Relaxed structures from a DFT study of the ligand transfer F* + In(CH3)3 → CH3* + InF(CH3)2, which hands CH3 to a top Hf atom (originally bonded to 5 F and 3 O) on fluorinated monoclinic HfO2(-111), with 18.3 F per nm²

They can include metastable forms and reference structures, such as a clean host or a free molecule. Learned potentials proposed many of the starting structures, and made any amorphous part.

A slab (3 C, 48 F, 9 H, 36 Hf, 1 In and 48 O atoms), relaxed in r2SCAN+rVV10 with the first 48 atoms held:
145
Lattice="11.8704 0 0 -4.9449 11.0328 0 0 0 27.5" pbc="T T F"
F 9.338 1.95 6.002
F 3.736 5.632 6
F -1.868 9.308 6
F 6.496 1.331 6.55
F 0.893 5.012 6.549
F 7.156 8.689 6.55
F 2.478 2.904 6.79
F 8.741 6.584 6.793
F 3.136 10.257 6.793
F -0.059 2.375 6.91
F 6.208 6.051 6.912
F 0.603 9.726 6.913
F 7.902 3.656 7.112
F 2.297 7.333 7.113
F -3.308 11.009 7.113
F 10.588 0.273 7.436
F 4.982 3.952 7.436
F -0.624 7.63 7.437
O 4.238 0.622 7.831
Hf 9.644 2.478 7.787
O -1.368 4.301 7.831
Hf 4.039 6.155 7.787
O 4.898 7.978 7.832
Hf -1.566 9.832 7.786
Hf 6.326 0.195 8.047
Hf 0.721 3.875 8.045
Hf 6.986 7.552 8.046
Hf 3.796 2.488 8.232
Hf -1.809 6.166 8.234
Hf 4.457 9.844 8.233
F 8.348 0.873 8.5
F 2.743 4.551 8.499
F -2.862 8.229 8.502
Hf 0.484 0.349 8.714
Hf 6.749 4.027 8.713
Hf 1.143 7.705 8.713
F 1.806 2.053 8.871
O 5.873 2.157 8.941
F 8.072 5.729 8.873
O 0.267 5.835 8.941
F 2.467 9.407 8.875
O 6.533 9.512 8.942
O -0.677 2.062 9.205
O 5.588 5.74 9.205
O -0.017 9.419 9.206
O 8.494 3.226 9.455
O 2.889 6.904 9.455
O -2.716 10.583 9.456
O 3.812 2.911 10.172
O -1.793 6.586 10.168
O 4.469 10.272 10.176
O 6.603 0.207 10.491
O 1 3.869 10.477
O 7.26 7.566 10.481
O 0.214 0.251 10.817
O 6.475 3.928 10.817
O 0.87 7.606 10.816
Hf 5.51 1.974 11.091
Hf -0.092 5.642 11.083
Hf 6.146 9.338 11.105
O 4.207 0.423 11.272
Hf -0.296 2.307 11.296
O -1.389 4.094 11.268
Hf 5.973 5.996 11.301
O 4.864 7.776 11.26
Hf 0.369 9.669 11.3
O 9.627 1.689 11.525
Hf 8.53 3.475 11.517
O 4.033 5.358 11.548
Hf 2.923 7.144 11.517
O -1.587 9.038 11.533
Hf -2.677 10.829 11.503
Hf 8.355 0.131 11.736
Hf 2.741 3.803 11.719
Hf -2.865 7.475 11.695
O 1.762 1.843 12.001
O 8.017 5.534 11.981
O 2.419 9.206 11.985
O 7.247 1.91 12.35
O 1.642 5.569 12.323
O -3.975 9.264 12.35
O 4.429 2.857 12.639
O -1.166 6.531 12.622
O 5.107 10.233 12.662
O 0.385 9.916 13.347
O -0.279 2.503 13.356
O 6.028 6.309 13.355
O 2.606 0.003 13.618
O 8.928 3.764 13.596
O 3.301 7.398 13.604
O -3.21 7.294 13.833
O 2.359 3.604 13.863
F 6.42 3.759 13.927
F 0.836 7.397 13.921
O 3.004 10.972 13.87
Hf 1.468 1.746 14.096
Hf 7.754 5.446 14.094
Hf 2.131 9.105 14.074
F 0.148 0.002 14.176
F 5.478 1.213 14.317
F -0.105 4.873 14.29
F 6.16 8.669 14.443
Hf 4.431 3.279 14.573
Hf -1.136 6.933 14.559
Hf -3.593 9.246 14.632
Hf 5.03 10.65 14.652
Hf 7.5 1.919 14.767
Hf 1.928 5.564 14.774
O 9.563 1.515 14.943
O 4.026 5.157 14.926
O -1.548 8.806 14.94
Hf -1.421 3.31 15.047
Hf 4.858 7 15.045
Hf -0.746 10.657 15.07
F 3.245 1.8 15.369
F -2.37 5.537 15.385
F 3.845 9.139 15.374
F 0.335 2.171 15.704
F 6.602 5.811 15.693
F 0.985 9.479 15.69
F 8.296 3.43 15.892
F 2.733 7.022 15.926
F -2.866 10.683 15.921
F 5.776 2.868 16.003
F 0.212 6.506 15.988
F 7.964 8.229 16.197
F 7.344 0.764 16.251
F 1.806 4.405 16.259
F 5.975 10.406 16.331
F 4.534 0.165 16.84
F -1.064 3.943 16.781
F 5.174 7.487 16.837
H 2.658 9.824 17.853
H 9.364 1.755 17.99
H -0.759 1.801 18.323
H 3.314 8.281 18.46
C 3.247 9.353 18.642
C 10.151 1.417 18.669
In 5.208 10.279 18.827
H 6.952 8.176 18.964
H -3.992 9.692 18.952
C 6.999 9.19 19.359
H 9.946 1.876 19.639
H 2.705 9.51 19.579
H 7.112 9.135 20.443

A slab (3 C, 48 F, 9 H, 36 Hf, 1 In and 48 O atoms), relaxed in r2SCAN+rVV10 with the first 48 atoms held:
145
Lattice="11.8704 0 0 -4.9449 11.0328 0 0 0 27.5" pbc="T T F"
F 9.338 1.95 6.002
F 3.736 5.632 6
F -1.868 9.308 6
F 6.496 1.331 6.55
F 0.893 5.012 6.549
F 7.156 8.689 6.55
F 2.478 2.904 6.79
F 8.741 6.584 6.793
F 3.136 10.257 6.793
F -0.059 2.375 6.91
F 6.208 6.051 6.912
F 0.603 9.726 6.913
F 7.902 3.656 7.112
F 2.297 7.333 7.113
F -3.308 11.009 7.113
F 10.588 0.273 7.436
F 4.982 3.952 7.436
F -0.624 7.63 7.437
O 4.238 0.622 7.831
Hf 9.644 2.478 7.787
O -1.368 4.301 7.831
Hf 4.039 6.155 7.787
O 4.898 7.978 7.832
Hf -1.566 9.832 7.786
Hf 6.326 0.195 8.047
Hf 0.721 3.875 8.045
Hf 6.986 7.552 8.046
Hf 3.796 2.488 8.232
Hf -1.809 6.166 8.234
Hf 4.457 9.844 8.233
F 8.348 0.873 8.5
F 2.743 4.551 8.499
F -2.862 8.229 8.502
Hf 0.484 0.349 8.714
Hf 6.749 4.027 8.713
Hf 1.143 7.705 8.713
F 1.806 2.053 8.871
O 5.873 2.157 8.941
F 8.072 5.729 8.873
O 0.267 5.835 8.941
F 2.467 9.407 8.875
O 6.533 9.512 8.942
O -0.677 2.062 9.205
O 5.588 5.74 9.205
O -0.017 9.419 9.206
O 8.494 3.226 9.455
O 2.889 6.904 9.455
O -2.716 10.583 9.456
O 3.814 2.898 10.175
O -1.786 6.604 10.165
O 4.466 10.26 10.194
O 6.627 0.202 10.534
O 0.993 3.892 10.484
O 7.264 7.575 10.521
O 0.213 0.261 10.82
O 6.477 3.908 10.815
O 0.874 7.617 10.821
Hf 5.504 1.975 11.123
Hf -0.129 5.665 11.123
O -1.419 4.096 11.22
Hf 6.141 9.355 11.159
O 4.208 0.434 11.278
Hf -0.293 2.331 11.29
Hf 5.978 5.993 11.262
O 4.871 7.764 11.284
Hf 0.395 9.685 11.314
Hf 8.539 3.455 11.484
O 4.013 5.362 11.485
Hf 2.921 7.145 11.493
O -1.556 9.063 11.524
Hf -2.672 10.841 11.496
O 9.639 1.675 11.559
Hf 2.765 3.809 11.705
Hf -2.824 7.493 11.709
Hf 8.412 0.066 11.81
O 8.026 5.506 11.942
O 1.756 1.87 11.974
O 2.439 9.168 12.051
O 1.617 5.583 12.343
O 7.254 1.887 12.406
O -3.923 9.305 12.364
O 4.468 2.902 12.665
O -1.216 6.487 12.671
O 5.085 10.157 12.711
O -0.226 2.755 13.331
O 5.958 6.119 13.318
O 0.508 10.08 13.342
O 2.588 0.097 13.631
O 8.834 3.675 13.604
O 3.25 7.265 13.588
O 8.565 7.285 13.774
O 2.386 3.673 13.859
F 0.159 0.151 13.971
Hf 1.456 1.845 14.043
Hf 7.738 5.429 14.008
F 0.707 7.442 13.996
O 3.052 10.927 14.006
Hf 2.144 9.055 14.144
F 6.432 3.696 14.303
F 5.478 1.382 14.447
F 6.31 8.518 14.355
F -0.129 5.074 14.523
O -1.468 8.957 14.469
Hf 7.697 1.895 14.554
Hf 1.965 5.69 14.594
Hf -3.53 9.304 14.606
O 9.726 1.523 14.747
Hf 4.373 3.342 14.684
Hf -1.312 7.034 14.712
Hf 5.23 10.648 14.91
O 3.976 5.25 15.01
Hf 4.923 6.997 14.971
Hf -0.702 10.75 14.981
Hf -1.4 3.383 15.076
F 4.041 8.966 15.159
F 9.421 5.403 15.349
F 3.148 1.814 15.37
F 0.329 2.165 15.69
F 6.712 6.009 15.661
F 0.969 9.617 15.713
F 2.353 7.339 15.784
F 8.431 3.24 15.952
F -3.052 7.934 16.039
F 6.925 10.045 15.994
F -2.555 10.528 16
F 1.71 4.703 16.211
F 7.113 1.102 16.264
F -0.309 6.966 16.337
F 5.145 3.139 16.427
F 4.975 7.343 16.836
F 4.61 0.324 16.854
F -1.093 3.793 16.893
C 4.537 10.779 17.038
H 3.493 10.486 17.149
H 9.618 0.739 17.483
H 5.114 10.06 17.626
H 2.08 8.924 17.991
In 6.308 0.496 18.341
H 7.091 3.038 18.449
H 0.401 9.041 18.54
C 1.409 9.429 18.682
H 5.394 2.939 18.944
C 6.377 2.487 19.058
H 1.736 9.233 19.702
H 6.681 2.505 20.103

A slab (3 C, 48 F, 9 H, 36 Hf, 1 In and 48 O atoms), relaxed in r2SCAN+rVV10 with the first 48 atoms held:
145
Lattice="11.8704 0 0 -4.9449 11.0328 0 0 0 27.5" pbc="T T F"
F 9.338 1.95 6.002
F 3.736 5.632 6
F -1.868 9.308 6
F 6.496 1.331 6.55
F 0.893 5.012 6.549
F 7.156 8.689 6.55
F 2.478 2.904 6.79
F 8.741 6.584 6.793
F 3.136 10.257 6.793
F -0.059 2.375 6.91
F 6.208 6.051 6.912
F 0.603 9.726 6.913
F 7.902 3.656 7.112
F 2.297 7.333 7.113
F -3.308 11.009 7.113
F 10.588 0.273 7.436
F 4.982 3.952 7.436
F -0.624 7.63 7.437
O 4.238 0.622 7.831
Hf 9.644 2.478 7.787
O -1.368 4.301 7.831
Hf 4.039 6.155 7.787
O 4.898 7.978 7.832
Hf -1.566 9.832 7.786
Hf 6.326 0.195 8.047
Hf 0.721 3.875 8.045
Hf 6.986 7.552 8.046
Hf 3.796 2.488 8.232
Hf -1.809 6.166 8.234
Hf 4.457 9.844 8.233
F 8.348 0.873 8.5
F 2.743 4.551 8.499
F -2.862 8.229 8.502
Hf 0.484 0.349 8.714
Hf 6.749 4.027 8.713
Hf 1.143 7.705 8.713
F 1.806 2.053 8.871
O 5.873 2.157 8.941
F 8.072 5.729 8.873
O 0.267 5.835 8.941
F 2.467 9.407 8.875
O 6.533 9.512 8.942
O -0.677 2.062 9.205
O 5.588 5.74 9.205
O -0.017 9.419 9.206
O 8.494 3.226 9.455
O 2.889 6.904 9.455
O -2.716 10.583 9.456
O 3.81 2.91 10.172
O -1.794 6.593 10.17
O 4.472 10.269 10.174
O 6.603 0.202 10.483
O 0.997 3.879 10.477
O 7.259 7.559 10.478
O 0.211 0.252 10.816
O 6.476 3.926 10.815
O 0.871 7.606 10.815
Hf 5.504 1.972 11.09
Hf -0.103 5.65 11.088
Hf 6.164 9.327 11.09
O 4.212 0.42 11.27
Hf -0.293 2.312 11.294
O -1.395 4.097 11.26
Hf 5.971 5.988 11.296
O 4.871 7.775 11.273
Hf 0.369 9.666 11.3
O 9.633 1.684 11.538
Hf 8.53 3.47 11.51
O 4.024 5.361 11.531
Hf 2.924 7.147 11.512
O -1.579 9.04 11.537
Hf -2.68 10.826 11.515
Hf 8.343 0.129 11.722
Hf 2.738 3.807 11.716
Hf -2.867 7.487 11.714
O 1.756 1.853 11.992
O 8.022 5.53 11.981
O 2.422 9.203 11.991
O 7.248 1.902 12.336
O 1.637 5.579 12.332
O -3.966 9.259 12.332
O 4.435 2.868 12.64
O -1.177 6.54 12.636
O 5.09 10.217 12.646
O -0.262 2.569 13.352
O 5.995 6.215 13.352
O 0.399 9.905 13.353
O 2.654 0.056 13.605
O 8.933 3.745 13.599
O 3.305 7.39 13.608
F 0.168 0.061 13.929
O 2.369 3.621 13.856
F 6.449 3.719 13.946
O -3.242 7.295 13.85
F 0.825 7.403 13.934
O 3.024 10.966 13.861
Hf 1.494 1.758 14.091
Hf 7.755 5.438 14.081
Hf 2.149 9.106 14.091
F 5.49 1.214 14.31
F -0.113 4.9 14.311
F 6.155 8.553 14.297
Hf 4.449 3.282 14.579
Hf -1.166 6.959 14.576
Hf 5.11 10.632 14.581
Hf 1.917 5.583 14.749
Hf 7.516 1.883 14.769
Hf -3.695 9.248 14.766
O 9.61 1.474 14.924
Hf -1.413 3.296 15.008
O 4.003 5.147 14.978
Hf 4.854 6.972 15.039
O -1.603 8.828 14.958
Hf -0.752 10.652 15.039
F 3.249 1.832 15.38
F -2.36 5.503 15.384
F 3.918 9.172 15.375
F 0.316 2.109 15.687
F 6.604 5.793 15.691
F 0.991 9.466 15.693
F 8.348 3.36 15.911
F 2.709 7.065 15.907
F -2.887 10.738 15.903
F 5.787 2.857 16.013
F 0.165 6.55 16.012
F 6.483 10.174 15.984
F 7.336 0.728 16.245
F 1.731 4.439 16.241
F 8.035 8.081 16.246
F 4.513 0.151 16.817
F -1.033 3.873 16.801
F 5.18 7.505 16.817
H 10.392 0.518 17.586
H 1.801 1.346 17.988
H 9.059 1.643 17.986
H 2.217 3.053 18.274
C 9.974 1.176 18.351
C 1.677 2.191 18.666
In -0.423 2.677 18.952
H 9.7 0.544 19.199
H 2.129 1.923 19.623
H -0.544 5.305 19.688
H 9.724 4.581 19.93
C -1.075 4.424 20.052
H -0.861 4.32 21.117

A slab (1 C, 47 F, 3 H, 36 Hf and 48 O atoms), relaxed in r2SCAN+rVV10 with the first 48 atoms held:
135
Lattice="11.8704 0 0 -4.9449 11.0328 0 0 0 27.5" pbc="T T F"
F 9.338 1.95 6.002
F 3.736 5.632 6
F -1.868 9.308 6
F 6.496 1.331 6.55
F 0.893 5.012 6.549
F 7.156 8.689 6.55
F 2.478 2.904 6.79
F 8.741 6.584 6.793
F 3.136 10.257 6.793
F -0.059 2.375 6.91
F 6.208 6.051 6.912
F 0.603 9.726 6.913
F 7.902 3.656 7.112
F 2.297 7.333 7.113
F -3.308 11.009 7.113
F 10.588 0.273 7.436
F 4.982 3.952 7.436
F -0.624 7.63 7.437
O 4.238 0.622 7.831
Hf 9.644 2.478 7.787
O -1.368 4.301 7.831
Hf 4.039 6.155 7.787
O 4.898 7.978 7.832
Hf -1.566 9.832 7.786
Hf 6.326 0.195 8.047
Hf 0.721 3.875 8.045
Hf 6.986 7.552 8.046
Hf 3.796 2.488 8.232
Hf -1.809 6.166 8.234
Hf 4.457 9.844 8.233
F 8.348 0.873 8.5
F 2.743 4.551 8.499
F -2.862 8.229 8.502
Hf 0.484 0.349 8.714
Hf 6.749 4.027 8.713
Hf 1.143 7.705 8.713
F 1.806 2.053 8.871
O 5.873 2.157 8.941
F 8.072 5.729 8.873
O 0.267 5.835 8.941
F 2.467 9.407 8.875
O 6.533 9.512 8.942
O -0.677 2.062 9.205
O 5.588 5.74 9.205
O -0.017 9.419 9.206
O 8.494 3.226 9.455
O 2.889 6.904 9.455
O -2.716 10.583 9.456
O 3.812 2.916 10.169
O -1.795 6.591 10.173
O 4.472 10.268 10.172
O 6.602 0.202 10.479
O 0.995 3.881 10.479
O 7.262 7.559 10.481
O 0.212 0.249 10.818
O 6.477 3.929 10.817
O 0.872 7.606 10.816
Hf 5.502 1.972 11.088
Hf -0.103 5.649 11.089
Hf 6.165 9.328 11.091
O 4.212 0.417 11.268
Hf -0.292 2.311 11.303
O -1.395 4.097 11.274
Hf 5.973 5.99 11.298
O 4.87 7.776 11.268
Hf 0.368 9.665 11.298
O 9.629 1.685 11.537
Hf 8.529 3.472 11.516
O 4.026 5.362 11.538
Hf 2.925 7.149 11.511
O -1.578 9.036 11.538
Hf -2.679 10.824 11.514
Hf 8.344 0.13 11.715
Hf 2.738 3.807 11.712
Hf -2.867 7.483 11.72
O 1.772 1.849 11.98
O 8.026 5.533 11.988
O 2.421 9.206 11.989
O 7.239 1.902 12.335
O 1.638 5.582 12.336
O -3.966 9.254 12.339
O 4.426 2.857 12.635
O -1.17 6.536 12.642
O 5.094 10.22 12.641
O -0.249 2.545 13.346
O 6.007 6.243 13.352
O 0.397 9.908 13.354
O 2.646 0.042 13.608
O 8.88 3.72 13.607
O 3.302 7.397 13.607
O 2.368 3.626 13.855
F 6.412 3.74 13.932
O -3.233 7.292 13.868
F 0.827 7.408 13.947
O 3.026 10.977 13.853
F 0.17 0.051 13.952
Hf 1.487 1.763 14.08
Hf 7.748 5.433 14.089
Hf 2.15 9.118 14.087
F 5.493 1.22 14.314
F -0.098 4.887 14.344
F 6.161 8.58 14.327
Hf 4.435 3.288 14.573
Hf -1.16 6.966 14.577
Hf 5.1 10.656 14.577
Hf 7.518 1.918 14.734
Hf 1.932 5.592 14.735
Hf -3.685 9.262 14.757
O 4.012 5.166 14.95
O 9.604 1.495 14.95
Hf 4.858 6.991 15.038
O -1.599 8.835 14.967
Hf -0.751 10.663 15.037
Hf -1.424 3.319 15.064
F 3.248 1.825 15.376
F -2.333 5.482 15.374
F 3.916 9.183 15.371
F 0.358 2.169 15.694
F 6.604 5.817 15.696
F 1.001 9.491 15.693
F 8.27 3.416 15.893
F 2.704 7.077 15.902
F -2.902 10.745 15.912
F 5.752 2.875 16.015
F 0.149 6.556 16.03
F 6.41 10.242 16.028
F 7.363 0.778 16.238
F 1.796 4.466 16.254
F 8.015 8.125 16.258
F 4.501 0.146 16.825
F 5.156 7.498 16.831
C -1.181 3.682 17.21
H -0.177 4.022 17.475
H -1.919 4.359 17.645
H 10.558 2.704 17.695

A molecule (2 C, 1 F, 6 H and 1 In atoms), relaxed in r2SCAN+rVV10:
10
pbc="F F F"
F -2.109 -0.877 -0.326
In -0.294 -0.122 -0.048
C -0.565 1.97 0.276
H -1.156 2.099 1.183
H 0.374 2.508 0.374
H -1.134 2.368 -0.563
C 1.062 -1.763 -0.202
H 2.103 -1.46 -0.117
H 0.822 -2.476 0.586
H 0.896 -2.247 -1.164

A molecule (2 C, 1 F, 6 H and 1 In atoms), relaxed in r2SCAN+rVV10:
10
pbc="F F F"
F -2 -1.131 -0.266
In -0.287 -0.153 -0.034
C 0.338 -0.507 1.976
H 0.822 -1.483 2.023
H 1.031 0.251 2.335
H -0.552 -0.529 2.602
C 0.123 0.779 -1.91
H 0.931 1.504 -1.851
H 0.385 0.003 -2.628
H -0.791 1.266 -2.248

A molecule (2 C, 1 F, 6 H and 1 In atoms), relaxed in r2SCAN+rVV10:
10
pbc="F F F"
In -0.163 -0.257 -0.12
F -1.161 -1.814 -0.84
C 0.106 -0.632 1.965
H 0.68 -1.551 2.072
H 0.616 0.18 2.477
H -0.877 -0.789 2.409
C 0.169 1.058 -1.768
H 0.797 1.907 -1.509
H 0.633 0.483 -2.568
H -0.799 1.414 -2.119
